Relaxed crystal structures

Ra2SrWO6 (I4/m), relaxed in r2SCAN:
{"group": "I4/m", "cell": {"a": 6.126, "c": 8.734}, "sites": [["Ra", "4d", 0, 0.5, 0.25], ["Sr", "2a", 0, 0, 0], ["W", "2b", 0, 0, 0.5], ["O", "4e", 0, 0, 0.2787], ["O", "8h", 0.2485, 0.3104, 0]]}

Ra2SrWO6 (C2/m), relaxed in r2SCAN:
{"group": "I2/m", "cell": {"a": 6.173, "b": 6.126, "c": 8.671, "beta": 90.21}, "sites": [["Ra", "4i", 0.5014, 0, 0.2494], ["Sr", "2a", 0, 0, 0], ["W", "2c", 0, 0, 0.5], ["O", "4i", 0.0418, 0, 0.2795], ["O", "8j", 0.2805, 0.2775, -0.0219]]}

Ra2SrWO6 (I4/m), relaxed in PBEsol:
{"group": "I4/m", "cell": {"a": 6.072, "c": 8.701}, "sites": [["Ra", "4d", 0, 0.5, 0.25], ["Sr", "2a", 0, 0, 0], ["W", "2b", 0, 0, 0.5], ["O", "4e", 0, 0, 0.2777], ["O", "8h", 0.2391, 0.3186, 0]]}

Ra2SrTeO6 (I4/m), relaxed in PBEsol:
{"group": "I4/m", "cell": {"a": 6.11, "c": 8.657}, "sites": [["Ra", "4d", 0, 0.5, 0.25], ["Sr", "2a", 0, 0, 0], ["Te", "2b", 0, 0, 0.5], ["O", "4e", 0, 0, 0.2754], ["O", "8h", 0.2596, 0.2916, 0]]}
